Relaxed point defects in SnZnGeO5 (Pnnm)

Each is one defect in a periodic cell, named by the atoms that it adds and removes. Nearby atoms may have rearranged, and its site needn't be the most stable one. Unless it was free, the lattice is the bulk crystal's, which may come from another functional.

One O vacancy (Ge8O39Sn8Zn8, charge +2), loosely relaxed in r2SCAN:
63
Lattice="8.2787 0 6.1928 -8.2787 0 6.1928 0 -8.5638 6.1928" pbc="T T T"
O 0.64 -1.184 3.091
Zn -3.019 -1.145 3.137
O 3.326 -0.883 3.544
O 2.221 -3.315 4.502
O -1.69 -1.283 4.714
O -0.062 -6.96 6.192
Zn -1.33 -5.43 6.193
O -0.544 -3.668 6.192
O -3.267 -3.237 6.193
O 4.671 -3.062 6.193
Zn 1.3 -2.993 6.193
Ge -1.665 -2.286 6.192
Ge 6.24 -2.025 6.192
O 0.599 -1.18 6.193
O 6.41 -0.903 7.6
Sn 0 -8.539 7.745
O -1.689 -1.284 7.671
O 1.904 -7.571 7.752
O -2.408 -5.52 7.845
Sn -4.146 -4.268 7.781
Sn 4.076 -4.296 7.803
O -5.874 -3.03 7.79
O 2.222 -3.316 7.883
O 3.326 -0.884 8.841
Ge 5.993 -6.428 9.196
Zn -3.02 -1.145 9.247
O -0.661 -7.326 9.279
O -4.796 -5.493 9.254
O 3.483 -5.494 9.325
O -3.473 -3.114 9.296
O 4.808 -3.114 9.282
Ge -6.061 -2.135 9.328
Ge 2.218 -2.135 9.25
O 0.641 -1.184 9.294
Zn 3.074 -7.495 9.417
Ge -2.286 -6.427 9.382
O -3.31 -7.778 9.674
O 5.869 -5.524 10.736
O -6.375 -7.57 10.824
O -2.399 -5.339 10.804
Sn -4.203 -4.296 10.776
Sn 4.134 -4.268 10.796
O 2.405 -3.032 10.788
Sn -0.039 -8.533 10.884
O 1.732 -7.404 10.931
O -1.869 -0.904 10.976
O -0.741 -7.372 12.385
Ge -6.347 -6.775 12.385
Ge 1.867 -6.381 12.385
O -5.184 -5.394 12.386
O 3.463 -5.449 12.385
Zn -1.137 -5.315 12.386
O 0.795 -5.04 12.388
O -0.896 -3.3 12.382
Zn 1.089 -3.089 12.385
O 0.648 -1.056 12.385
O 1.735 -7.406 13.837
Sn -0.038 -8.533 13.887
O -2.398 -5.338 13.968
O -3.31 -7.778 15.096
Zn 3.074 -7.496 15.353
O -0.66 -7.326 15.491
Sn 0 -8.539 17.025

One O vacancy (Ge8O39Sn8Zn8, charge +1, atomic moments summing to 0.7 μB), loosely relaxed in r2SCAN:
63
Lattice="8.2787 0 6.1928 -8.2787 0 6.1928 0 -8.5638 6.1928" pbc="T T T"
O 0.643 -1.199 3.082
Zn -3.017 -1.13 3.138
O 3.312 -0.856 3.453
O 2.253 -3.3 4.513
O -1.684 -1.298 4.718
O -0.38 -7.15 6.192
Ge 1.728 -6.409 6.192
Zn -1.359 -5.467 6.193
O -0.575 -3.689 6.192
O -3.291 -3.245 6.193
Zn 1.282 -3.053 6.192
O 4.704 -2.992 6.193
Ge -1.688 -2.303 6.193
Ge 6.278 -2.022 6.192
O 0.627 -1.203 6.193
O 6.428 -0.938 7.626
Sn 0.013 -8.535 7.721
O 1.802 -7.443 7.68
O -1.683 -1.299 7.668
Sn -4.154 -4.288 7.793
Sn 4.13 -4.284 7.782
O -5.885 -3.071 7.797
O -2.417 -5.517 7.858
O 2.254 -3.299 7.871
O 3.313 -0.856 8.933
Ge 6.006 -6.436 9.189
Zn -3.018 -1.13 9.246
Zn 3.028 -7.476 9.282
O -0.668 -7.354 9.297
O -4.781 -5.489 9.283
O 3.497 -5.49 9.295
O -3.484 -3.101 9.288
O 4.796 -3.101 9.29
Ge -6.056 -2.147 9.321
Ge 2.224 -2.147 9.257
O 0.644 -1.199 9.303
Ge -2.272 -6.436 9.389
O -3.314 -7.767 9.711
O 5.86 -5.519 10.721
O -2.322 -5.304 10.77
Sn -4.149 -4.284 10.796
Sn 4.125 -4.288 10.785
O 2.395 -3.071 10.781
Sn -0.018 -8.558 10.879
O -6.478 -7.441 10.895
O 1.756 -7.425 10.92
O -1.85 -0.94 10.951
O -0.719 -7.396 12.385
Ge 1.885 -6.415 12.385
O 3.476 -5.472 12.385
O -4.9 -5.393 12.386
Zn -1.116 -5.336 12.386
O 0.818 -5.067 12.386
O -0.884 -3.325 12.386
Zn 1.09 -3.104 12.386
O 0.658 -1.106 12.385
O 1.757 -7.426 13.85
Sn -0.018 -8.558 13.892
O -2.322 -5.305 14.001
O -3.314 -7.768 15.059
Zn 3.029 -7.476 15.488
O -0.668 -7.353 15.474
Sn 0.013 -8.535 17.049

One Zn vacancy (Ge8O40Sn8Zn7, charge -2), loosely relaxed in r2SCAN:
63
Lattice="8.2787 0 6.1928 -8.2787 0 6.1928 0 -8.5638 6.1928" pbc="T T T"
O 0.689 -1.168 3.034
Zn -3.012 -1.087 3.092
O 2.472 -2.9 4.524
O -1.694 -1.293 4.738
Sn 0.055 -0.043 4.679
O 0.809 -5.059 5.573
O -0.736 -7.373 6.141
Zn 1.131 -3.177 6.147
Zn -1.111 -5.389 6.157
O -3.451 -3.058 6.241
O 4.842 -3.132 6.271
Ge -1.834 -2.127 6.324
O 0.591 -1.212 6.267
O -0.807 -3.478 6.679
O 1.64 -7.169 7.542
Sn 0.072 -8.45 7.674
O -1.848 -0.968 7.678
O 6.47 -0.965 7.673
Sn 4.15 -4.405 7.797
Sn -4.139 -4.322 7.792
O 2.289 -3.365 7.837
O -5.989 -3.32 7.838
O -2.42 -5.559 7.856
O -4.895 -0.811 8.59
O 3.31 -0.824 8.787
Ge -5.951 -2.032 9.126
O -3.434 -3.094 9.244
O 4.79 -3.056 9.212
Ge 2.238 -2.132 9.155
O 0.657 -1.196 9.234
O -0.685 -7.377 9.322
O -4.781 -5.458 9.347
Zn -3.104 -1.029 9.292
Ge -2.26 -6.429 9.415
O 3.776 -5.578 9.4
Ge 5.7 -6.458 9.476
O -3.35 -7.739 9.737
O 5.183 -7.908 10.224
O 2.428 -3.005 10.716
O -6.502 -7.597 10.85
O -2.287 -5.265 10.783
O 6.007 -5.196 10.756
Sn -4.123 -4.178 10.794
Sn 4.19 -4.168 10.798
Sn -0.156 -0.047 10.837
O -1.675 -1.487 10.936
O 1.844 -7.645 10.964
O 0.827 -5.102 11.906
Ge -6.433 -6.393 12.178
Ge 1.922 -6.42 12.213
O -0.715 -7.39 12.318
O -4.839 -5.432 12.31
O 3.484 -5.424 12.347
Zn 1.117 -3.185 12.404
O 0.589 -1.197 12.385
Zn -1.103 -5.423 12.455
Ge -1.822 -2.191 12.561
O -0.799 -3.521 12.998
O 1.714 -7.228 13.82
Sn -0.022 -8.446 13.898
O -2.459 -5.68 14.023
Zn 2.986 -7.454 15.442
O -0.724 -7.372 15.479

One Ge vacancy (Ge7O40Sn8Zn8, charge -4), loosely relaxed in r2SCAN:
63
Lattice="8.2787 0 6.1928 -8.2787 0 6.1928 0 -8.5638 6.1928" pbc="T T T"
Zn -3.051 -1.144 3.109
Ge 2.203 -2.054 3.212
O 0.549 -1.302 3.185
O 3.305 -0.797 3.663
O 2.263 -3.264 4.527
O -1.85 -1.035 4.734
O -0.817 -3.668 5.467
Ge -1.724 -2.302 6.011
O -3.411 -3.169 6.129
O 4.958 -2.925 6.101
O 0.552 -1.3 6.102
O -0.758 -7.285 6.282
Zn 1.252 -3.34 6.274
Zn -0.621 -5.356 6.647
O 0.683 -4.476 7.63
O -1.694 -1.431 7.59
O 6.556 -1.221 7.639
Sn -0.008 -8.556 7.689
Sn 4.166 -4.12 7.72
Sn -0.006 -0.162 7.687
O 1.806 -7.954 7.753
O -2.338 -5.304 7.825
Sn -4.118 -4.199 7.774
O -5.848 -2.941 7.832
O 2.713 -2.646 7.835
O -3.434 -7.782 8.876
Zn 2.943 -7.416 9.108
Ge -2.382 -6.438 9.203
O 3.542 -5.464 9.177
O -4.692 -5.449 9.243
O -0.793 -7.397 9.299
O 4.947 -3.15 9.346
O -3.458 -3.062 9.318
O 0.666 -1.222 9.322
Zn -3.051 -1.087 9.267
Zn -5.341 -7.501 9.435
Ge 2.255 -2.112 9.457
O 3.346 -0.878 10
O -6.744 -7.14 10.621
O 5.786 -5.772 10.644
O -2.424 -5.563 10.756
Sn 4.239 -4.431 10.761
Sn -4.146 -4.264 10.836
O 2.336 -3.372 10.75
O -1.817 -0.879 10.839
Sn -0.028 -8.527 10.855
O 1.68 -7.271 10.923
O -0.758 -3.486 11.889
Ge -1.697 -2.042 12.213
Zn -1.109 -5.396 12.34
O 0.377 -1.233 12.26
O -0.656 -7.417 12.425
O 3.459 -5.486 12.42
O -4.865 -5.144 12.421
Zn 1.151 -3.189 12.373
Ge 1.886 -6.458 12.502
O 0.832 -5.137 12.891
O 1.87 -7.694 13.791
O -2.283 -5.26 13.939
O -3.408 -7.817 14.779
Ge -2.372 -6.494 15.227
O -0.803 -7.453 15.293
Sn 0.014 -8.285 17.058

One Ge vacancy (Ge7O40Sn8Zn8, charge -3, atomic moments summing to 0.8 μB), loosely relaxed in r2SCAN:
63
Lattice="8.2787 0 6.1928 -8.2787 0 6.1928 0 -8.5638 6.1928" pbc="T T T"
Zn -3.016 -1.106 3.07
Ge 2.209 -2.083 3.211
O 0.587 -1.263 3.165
O 3.303 -0.808 3.607
O 2.261 -3.281 4.528
O -1.831 -1.033 4.715
O -0.74 -3.59 5.654
O -3.382 -3.139 6.139
O 4.921 -2.923 6.138
Ge -1.736 -2.22 6.05
O 0.544 -1.287 6.127
O -0.848 -7.403 6.213
Zn 1.256 -3.388 6.242
Zn -0.983 -5.483 6.25
O 0.595 -4.897 7.301
O -1.703 -1.369 7.623
Sn 0.014 -8.522 7.684
Sn 4.19 -4.156 7.73
O 6.582 -1.224 7.653
Sn 0.005 -0.108 7.693
O 1.701 -7.624 7.783
O -2.308 -5.275 7.82
Sn -4.105 -4.187 7.787
O -5.833 -2.953 7.832
O 2.523 -2.873 7.856
O -3.42 -7.747 8.864
Zn 2.953 -7.441 9.13
Ge -2.353 -6.422 9.203
O 3.597 -5.472 9.222
O -4.692 -5.437 9.244
O -0.788 -7.393 9.313
O -3.453 -3.064 9.34
O 4.899 -3.109 9.326
O 0.652 -1.254 9.296
Zn -3.035 -1.089 9.297
Zn -5.33 -7.467 9.426
Ge 2.247 -2.121 9.44
O 3.357 -0.877 9.875
O -6.723 -7.194 10.641
O 5.881 -5.625 10.697
O -2.415 -5.542 10.756
Sn 4.213 -4.367 10.775
Sn -4.141 -4.28 10.846
O 2.325 -3.35 10.763
O -1.778 -0.953 10.838
Sn -0.001 -8.512 10.859
O 1.708 -7.275 10.944
O -0.767 -3.487 11.933
Ge -1.728 -2.063 12.248
O 0.473 -1.233 12.309
O -0.664 -7.406 12.421
O 3.49 -5.463 12.422
Zn -1.099 -5.403 12.361
O -4.894 -5.143 12.433
Zn 1.144 -3.184 12.404
Ge 1.916 -6.442 12.508
O 0.848 -5.134 12.889
O 1.883 -7.676 13.798
O -2.259 -5.256 13.979
O -3.377 -7.782 14.915
O -0.771 -7.429 15.334
Ge -2.327 -6.458 15.301
Sn 0.054 -8.375 17.053

One Sn vacancy (Ge8O40Sn7Zn8, charge -4), loosely relaxed in r2SCAN:
63
Lattice="8.2787 0 6.1928 -8.2787 0 6.1928 0 -8.5638 6.1928" pbc="T T T"
O 0.471 -1.469 3.233
O 3.259 -0.949 3.176
O 2.3 -3.258 4.537
O -1.902 -0.983 4.727
O -0.837 -3.418 5.869
O -0.331 -7.132 6.104
O 4.876 -3.127 6.137
Ge -1.916 -2.093 6.107
Zn -1.085 -5.349 6.24
Zn 1.148 -3.154 6.174
O -3.498 -3.08 6.166
O 0.616 -1.18 6.152
Ge 1.601 -6.559 6.327
O 0.87 -5.02 6.757
O 2.239 -7.666 7.472
O 6.044 -0.896 7.479
O -1.801 -1.161 7.634
Sn 4.14 -4.276 7.691
Sn 0.001 -0.002 7.659
O -2.324 -5.346 7.819
Sn -4.139 -4.278 7.781
O -5.947 -3.201 7.816
O 2.425 -2.99 7.796
Zn 2.996 -7.498 9.184
O 3.447 -5.44 9.247
Zn 5.279 -1.059 9.188
O -3.261 -7.607 9.349
Ge 6.035 -6.464 9.302
Ge -2.067 -6.37 9.294
O -4.876 -5.41 9.26
O -3.402 -3.147 9.261
O 4.829 -3.118 9.252
Ge -6.212 -2.187 9.297
Ge 2.247 -2.095 9.314
O 0.66 -1.175 9.253
Zn -5.225 -7.375 9.378
O -0.47 -7.086 9.428
Zn -3.055 -1.183 9.368
O 4.947 -7.78 9.459
O 3.333 -0.781 9.513
Sn 0 -8.56 10.715
O 5.927 -5.403 10.739
O -2.302 -5.306 10.732
Sn 4.138 -4.284 10.741
O 2.342 -3.177 10.736
Sn -4.139 -4.279 10.807
O 1.903 -7.573 10.922
O -6.532 -7.366 10.869
O -1.759 -1.174 10.868
O 0.843 -5.149 12.102
O -0.619 -7.385 12.35
Ge 1.924 -6.474 12.312
O -4.872 -5.418 12.334
O 0.332 -1.423 12.292
O 3.506 -5.488 12.363
Zn -1.144 -5.41 12.366
Zn 1.086 -3.207 12.435
Ge -1.613 -1.998 12.512
O -0.869 -3.536 12.925
O 1.813 -7.419 13.831
O -2.415 -5.546 13.992
O -0.656 -7.384 15.444
Sn 0 -8.561 17.166

One Sn vacancy (Ge8O40Sn7Zn8, charge -3, atomic moments summing to 0.9 μB), loosely relaxed in r2SCAN:
63
Lattice="8.2787 0 6.1928 -8.2787 0 6.1928 0 -8.5638 6.1928" pbc="T T T"
O 0.476 -1.468 3.23
O 3.262 -0.944 3.173
O 2.31 -3.253 4.539
O -1.896 -0.994 4.728
O -0.833 -3.426 5.905
O -0.301 -7.145 6.143
O 4.886 -3.137 6.147
Ge -1.915 -2.092 6.118
Zn -1.074 -5.36 6.218
O -3.494 -3.084 6.169
Zn 1.149 -3.133 6.164
O 0.61 -1.182 6.152
Ge 1.668 -6.574 6.312
O 0.866 -5.04 6.68
O 2.262 -7.665 7.49
O 6.016 -0.896 7.489
O -1.798 -1.155 7.639
Sn 4.14 -4.276 7.706
Sn 0.001 -0.001 7.661
O -2.318 -5.351 7.807
Sn -4.139 -4.278 7.785
O -5.955 -3.195 7.802
O 2.401 -3.03 7.803
Zn 3.008 -7.497 9.209
Zn 5.271 -1.062 9.209
O -3.263 -7.614 9.345
Ge 6.045 -6.454 9.301
Ge -2.071 -6.371 9.289
O -4.873 -5.415 9.263
O 3.463 -5.448 9.257
O -3.406 -3.142 9.265
O 4.818 -3.112 9.261
Ge -6.209 -2.186 9.291
Ge 2.239 -2.106 9.31
O 0.654 -1.18 9.264
O 4.956 -7.772 9.444
Zn -5.221 -7.381 9.359
O -0.476 -7.086 9.427
Zn -3.057 -1.179 9.352
O 3.327 -0.79 9.489
Sn 0.001 -8.56 10.709
O 5.944 -5.404 10.749
O -2.315 -5.314 10.737
O 2.328 -3.174 10.747
Sn -4.14 -4.28 10.804
Sn 4.14 -4.283 10.752
O 1.896 -7.559 10.924
O -6.515 -7.396 10.869
O -1.765 -1.15 10.866
O 0.835 -5.138 12.133
O -0.61 -7.381 12.348
Ge 1.922 -6.472 12.322
O -4.886 -5.416 12.344
O 0.3 -1.411 12.334
O 3.499 -5.479 12.366
Zn -1.147 -5.432 12.359
Zn 1.074 -3.197 12.407
Ge -1.677 -1.981 12.496
O -0.867 -3.515 12.844
O 1.806 -7.42 13.836
O -2.391 -5.511 13.998
O -0.648 -7.377 15.453
Sn 0.002 -8.558 17.155

One interstitial O atom (Ge8O41Sn8Zn8, charge -2), loosely relaxed in r2SCAN:
65
Lattice="8.2787 0 6.1928 -8.2787 0 6.1928 0 -8.5638 6.1928" pbc="T T T"
O 0.584 -1.235 3.048
Zn -3.056 -1.084 3.168
O 2.379 -3.001 4.487
Sn 0.033 -0.076 4.701
O -1.712 -1.297 4.757
O 0.944 -5.38 5.884
Zn -1.006 -5.505 6.213
Zn 1.22 -3.423 6.161
O -3.408 -3.129 6.229
O 4.867 -2.949 6.226
O 0.609 -1.266 6.247
Ge -1.782 -2.199 6.296
O -0.742 -3.563 6.534
Sn -0.171 -8.469 7.718
O -1.781 -1.067 7.682
O 6.378 -1.013 7.707
O 1.347 -7.233 7.82
Sn -4.102 -4.356 7.777
Sn 4.201 -4.296 7.766
O -5.977 -3.33 7.795
O -2.393 -5.591 7.878
O 2.296 -3.296 7.874
Zn 3.16 -7.498 8.802
O 3.299 -0.816 8.829
O -4.953 -0.905 8.884
Ge -6.114 -2.137 9.139
O -3.365 -3.098 9.194
Ge 2.24 -2.125 9.202
O -4.718 -5.453 9.347
O 3.573 -5.462 9.314
O 4.833 -3.063 9.265
O 0.65 -1.203 9.277
Zn -3.012 -1.101 9.285
O -0.799 -7.43 9.424
Ge 6.014 -6.428 9.386
Ge -2.338 -6.424 9.471
O 4.974 -7.76 9.733
O -3.405 -7.743 9.796
O 6.028 -5.274 10.76
O -2.284 -5.231 10.798
Sn 4.189 -4.232 10.782
Sn -4.083 -4.088 10.774
O 2.448 -2.987 10.768
O -6.48 -7.662 10.932
O 1.868 -7.646 10.911
O -1.694 -1.315 10.888
Sn -0.024 -0.018 10.897
O 0.849 -5.139 11.909
Ge 1.925 -6.459 12.229
O 7.323 -7.482 12.306
O 3.503 -5.481 12.34
O -4.899 -5.014 12.296
Zn 1.128 -3.194 12.348
O -0.652 -7.402 12.369
Ge -6.082 -6.637 12.444
Zn -1.089 -5.422 12.412
Ge -1.794 -2.118 12.487
O 0.505 -1.214 12.464
O -0.785 -3.487 12.833
O -4.592 -7.322 13.082
O 1.745 -7.284 13.824
Sn 0.026 -8.533 13.896
O -2.327 -5.482 14.062
O -0.66 -7.372 15.487
Zn 2.963 -7.45 15.526

One interstitial O atom (Ge8O41Sn8Zn8, charge -1, atomic moments summing to 0.8 μB), loosely relaxed in r2SCAN:
65
Lattice="8.2787 0 6.1928 -8.2787 0 6.1928 0 -8.5638 6.1928" pbc="T T T"
O 0.599 -1.242 3.051
Zn -3.048 -1.08 3.155
O 2.39 -3.026 4.502
Sn 0.023 -0.078 4.689
O -1.718 -1.285 4.754
O 0.957 -5.295 5.951
O -0.873 -7.459 6.122
Zn -1.018 -5.478 6.219
Zn 1.179 -3.321 6.172
O -3.435 -3.113 6.223
O 4.831 -2.993 6.21
O 0.644 -1.242 6.233
Ge -1.824 -2.184 6.292
O -0.767 -3.531 6.535
Sn -0.144 -8.508 7.706
O -1.795 -1.041 7.671
O 6.374 -1.014 7.68
O 1.434 -7.291 7.803
Sn -4.11 -4.356 7.767
Sn 4.202 -4.29 7.767
O -5.979 -3.329 7.797
O 2.327 -3.288 7.837
O -2.399 -5.587 7.859
O 3.311 -0.806 8.826
O -4.972 -0.873 8.871
Zn 3.052 -7.471 9.096
Ge -6.092 -2.15 9.148
O -3.414 -3.09 9.2
Ge 2.256 -2.125 9.185
O -4.728 -5.465 9.333
O 3.549 -5.459 9.305
O 4.837 -3.067 9.26
O 0.669 -1.191 9.265
Zn -3.024 -1.095 9.282
O -0.764 -7.43 9.382
Ge -2.309 -6.426 9.443
Ge 6.016 -6.439 9.396
O 4.964 -7.759 9.764
O -3.376 -7.737 9.818
O 2.447 -2.99 10.746
O 6.024 -5.27 10.757
O -2.268 -5.228 10.768
Sn 4.182 -4.23 10.78
Sn -4.097 -4.136 10.771
O -6.455 -7.621 10.943
O 1.871 -7.613 10.884
O -1.695 -1.314 10.892
Sn -0.011 -0.029 10.889
O 0.839 -5.122 11.897
Ge 1.911 -6.438 12.233
O 3.495 -5.477 12.331
O -4.761 -5.239 12.302
Zn 1.121 -3.19 12.347
O -0.634 -7.389 12.35
Ge -6.141 -6.59 12.429
Zn -1.096 -5.411 12.399
O 0.557 -1.214 12.445
Ge -1.834 -2.137 12.473
O -0.807 -3.484 12.841
O -4.66 -7.439 13.169
O 1.745 -7.282 13.813
Sn 0.027 -8.527 13.885
O -2.371 -5.541 14.042
O -0.661 -7.383 15.49
Zn 2.99 -7.448 15.505

One interstitial Zn atom (Ge8O40Sn8Zn9, charge +2), loosely relaxed in r2SCAN:
65
Lattice="8.2787 0 6.1928 -8.2787 0 6.1928 0 -8.5638 6.1928" pbc="T T T"
Sn -0.036 -0.095 1.534
Ge 2.294 -2.067 3.243
O 0.691 -1.149 3.185
O 3.391 -0.735 3.534
O 2.309 -3.24 4.604
O -1.93 -0.934 4.774
O -0.833 -3.479 5.685
Ge -1.898 -2.178 6.075
Zn -1.106 -5.366 6.243
O -3.481 -3.122 6.179
Zn 1.09 -3.14 6.205
O 4.799 -3.144 6.17
O 0.576 -1.16 6.165
O -0.562 -7.318 6.276
Ge 1.779 -6.455 6.323
O 0.86 -5.048 6.694
O 6.539 -1.325 7.636
O 1.809 -7.617 7.683
O -1.737 -1.337 7.653
Sn -0.049 -0.071 7.738
Sn -4.142 -4.208 7.828
Sn 4.079 -4.193 7.812
O -2.286 -5.246 7.903
O -5.833 -2.951 7.883
O 2.395 -2.987 7.873
O -3.381 -7.798 8.772
Ge -2.337 -6.488 9.184
Ge 5.952 -6.432 9.165
Zn -3.009 -1.124 9.227
O -0.731 -7.402 9.273
Zn 2.93 -7.445 9.304
O 3.602 -5.568 9.267
O -4.768 -5.507 9.273
Zn 5.219 -1.143 9.268
O -3.492 -3.109 9.399
O 4.832 -3.143 9.351
O 0.632 -1.19 9.355
Ge 2.207 -2.145 9.451
O 3.3 -0.856 9.816
O 5.836 -5.652 10.75
Sn -4.203 -4.356 10.827
Sn 4.149 -4.362 10.824
O 2.289 -3.368 10.762
Sn -0.063 -8.476 10.904
O -6.583 -7.284 10.932
O -2.556 -5.816 10.891
O -1.907 -0.915 10.922
O 1.629 -7.239 10.992
O -0.809 -3.41 11.807
Ge -1.913 -2.14 12.24
Zn -0.968 -5.235 12.374
Zn 1.153 -3.129 12.423
O 0.618 -1.196 12.356
O -0.91 -7.377 12.479
Ge 1.923 -6.398 12.547
O -4.767 -5.621 12.472
O 3.509 -5.492 12.463
Zn -2.952 -7.019 12.658
O 0.874 -5.064 12.902
O 1.765 -7.58 13.88
O -2.339 -5.307 13.918
O -3.29 -7.708 14.534
Zn 2.982 -7.508 15.504
O -0.762 -7.41 15.467
Sn -0.029 -8.497 17.096

One interstitial Ge atom (Ge9O40Sn8Zn8, charge +2), loosely relaxed in r2SCAN:
65
Lattice="8.2787 0 6.1928 -8.2787 0 6.1928 0 -8.5638 6.1928" pbc="T T T"
Sn -0.002 -0.052 1.51
O 0.697 -1.145 3.153
O 3.359 -0.696 3.487
O 2.349 -3.2 4.583
O -1.879 -0.976 4.685
O -0.769 -3.495 5.673
Ge -1.869 -2.226 5.978
O -3.459 -3.122 6.125
Zn -1.092 -5.4 6.209
Zn 1.153 -3.178 6.199
O 4.826 -3.079 6.154
O 0.557 -1.173 6.17
O -0.636 -7.351 6.251
Ge 1.885 -6.395 6.305
O 0.839 -5.079 6.685
O -1.914 -1.132 7.453
O 1.855 -7.584 7.647
O 6.563 -1.277 7.641
Sn 0.063 -0.043 7.746
O -2.288 -5.22 7.824
Sn -4.13 -4.186 7.795
Sn 4.133 -4.196 7.776
O 2.411 -3 7.845
O -5.836 -2.948 7.841
O -3.334 -7.724 8.85
Ge -2.262 -6.406 9.164
Ge 6.094 -6.349 9.157
O 3.575 -5.549 9.236
O -4.789 -5.436 9.248
Zn 5.211 -1.103 9.193
Zn -5.244 -7.437 9.342
O -0.676 -7.363 9.265
Zn 2.91 -7.396 9.313
O 4.795 -3.107 9.336
O -3.477 -3.043 9.334
O 0.62 -1.216 9.33
Ge 2.232 -2.154 9.415
Ge -5.979 -2.063 9.396
Zn -3.02 -1.101 9.361
O 3.291 -0.825 9.727
O 5.855 -5.611 10.745
O -2.425 -5.575 10.753
Sn 4.131 -4.36 10.784
Sn -4.131 -4.311 10.792
O 2.288 -3.346 10.752
Sn -0.04 -8.496 10.872
O -6.548 -7.258 10.937
O -1.852 -0.91 10.925
O 1.618 -7.256 10.997
O -0.789 -3.397 11.853
Zn -1.101 -5.274 12.312
Ge -1.874 -2.116 12.263
O -4.785 -5.462 12.424
O 3.484 -5.46 12.433
Zn 1.13 -3.158 12.414
O 0.659 -1.18 12.353
O -1.003 -7.452 12.511
Ge 1.917 -6.373 12.53
Ge -2.931 -8.035 12.783
O 0.778 -5.119 12.853
O 1.84 -7.569 13.858
O -2.275 -5.218 13.973
O -3.155 -7.712 14.71
O -0.641 -7.36 15.455
Sn 0.023 -8.484 17.098

One interstitial Sn atom (Ge8O40Sn9Zn8, charge +2), loosely relaxed in r2SCAN:
65
Lattice="8.2787 0 6.1928 -8.2787 0 6.1928 0 -8.5638 6.1928" pbc="T T T"
O 0.617 -1.207 3.081
Zn -3.051 -1.118 3.116
O 2.364 -3.069 4.568
Sn -0.026 -0.059 4.694
O -1.764 -1.279 4.793
O 0.798 -5.09 5.706
Ge 1.824 -6.411 6.104
O -0.621 -7.34 6.182
Zn -1.129 -5.41 6.241
Zn 1.124 -3.198 6.214
O -3.447 -3.142 6.228
O 4.75 -3.054 6.226
O 0.593 -1.193 6.245
Ge -1.842 -2.244 6.3
Ge 6.308 -2.068 6.289
O -0.791 -3.513 6.766
O -1.912 -0.986 7.605
Sn -0.026 -8.509 7.72
O 1.709 -7.291 7.663
O 6.386 -0.937 7.676
Sn -4.134 -4.343 7.805
Sn 4.106 -4.283 7.798
O -5.944 -3.243 7.832
O -2.444 -5.614 7.857
O 2.276 -3.283 7.856
O 3.296 -0.804 8.866
Ge -6.074 -2.147 9.242
Ge 2.226 -2.12 9.217
O -4.982 -0.808 9.16
Zn 2.958 -7.421 9.261
Ge 6.091 -6.357 9.314
O -4.769 -5.511 9.332
O 3.508 -5.483 9.339
O -3.453 -3.128 9.276
O 4.827 -3.103 9.273
O 0.62 -1.202 9.286
O -0.696 -7.386 9.357
Ge -2.292 -6.444 9.422
Zn -3.052 -1.158 9.373
O -3.31 -7.769 9.94
O 5.942 -5.367 10.769
O -2.354 -5.313 10.819
Sn -4.18 -4.232 10.809
Sn 4.122 -4.227 10.801
O 2.416 -3.001 10.761
O -6.43 -7.584 10.942
O 1.773 -7.547 10.945
Sn 0.002 -0.028 10.909
O -1.824 -1.108 10.964
O 0.83 -5.09 12.046
Ge 1.922 -6.397 12.305
Zn -1.068 -5.233 12.344
O -0.94 -7.433 12.411
O -4.823 -5.481 12.393
O 3.497 -5.483 12.362
Zn 1.131 -3.117 12.39
O 0.671 -1.15 12.442
Sn -3.151 -7.82 12.735
O -0.83 -3.337 12.706
O 1.699 -7.3 13.83
Sn 0.041 -8.519 13.928
O -2.387 -5.48 13.933
O -3.257 -7.694 15.123
Zn 3.01 -7.461 15.511
O -0.638 -7.351 15.524

O in place of one Ge atom (Ge7O41Sn8Zn8, charge -2), loosely relaxed in r2SCAN:
64
Lattice="8.2787 0 6.1928 -8.2787 0 6.1928 0 -8.5638 6.1928" pbc="T T T"
Zn -3.001 -1.13 3.115
O 0.615 -1.297 3.158
O 3.333 -0.841 3.586
O 2.334 -3.253 4.535
O -1.743 -1.216 4.742
Sn 0.02 -0.007 4.69
O 0.801 -5.386 5.469
Zn -1.101 -5.553 6.145
O -0.882 -7.485 6.231
Zn 1.23 -3.421 6.15
O -3.366 -3.139 6.194
O 4.749 -2.854 6.231
Ge -1.727 -2.221 6.213
O 0.567 -1.271 6.196
O -0.703 -3.617 6.342
Sn 0.094 -8.508 7.7
O -1.772 -1.198 7.668
O 6.563 -1.115 7.719
Sn -0.021 -0.026 7.7
O -2.337 -5.456 7.83
Sn -4.082 -4.252 7.814
Sn 4.159 -4.231 7.782
O -5.816 -3.005 7.828
O 1.74 -7.554 7.912
O 2.251 -3.256 7.873
Ge 5.984 -6.401 9.205
O 3.279 -0.887 9.202
Zn 2.995 -7.448 9.267
Ge -2.225 -6.413 9.337
O -4.737 -5.453 9.278
O 3.582 -5.464 9.32
O -3.397 -3.094 9.314
O 4.837 -3.091 9.318
Ge 2.151 -2.181 9.298
O 0.576 -1.247 9.297
Zn -3.045 -1.095 9.292
O -0.68 -7.376 9.353
Ge -6.038 -2.108 9.374
O -3.313 -7.745 9.484
O -6.73 -7.361 10.555
O -2.254 -5.332 10.745
O 5.903 -5.488 10.75
Sn -4.102 -4.259 10.836
Sn 4.17 -4.28 10.812
O 2.342 -3.189 10.776
O -1.863 -1.03 10.917
O 1.76 -7.367 10.98
O -6.675 -6.542 11.815
O -0.839 -3.371 12.224
O 0.687 -1.138 12.326
O -0.676 -7.39 12.394
O 3.495 -5.457 12.421
Zn -1.106 -5.358 12.411
O -4.642 -5.268 12.418
Zn 1.121 -3.098 12.433
Ge -1.927 -2.041 12.4
Ge 1.906 -6.407 12.463
O 0.842 -5.074 12.692
O 1.819 -7.535 13.843
O -2.226 -5.236 14.063
O -3.349 -7.73 15.102
O -0.744 -7.398 15.424
Zn 3.048 -7.444 15.477
Sn -0.096 -8.527 17.077
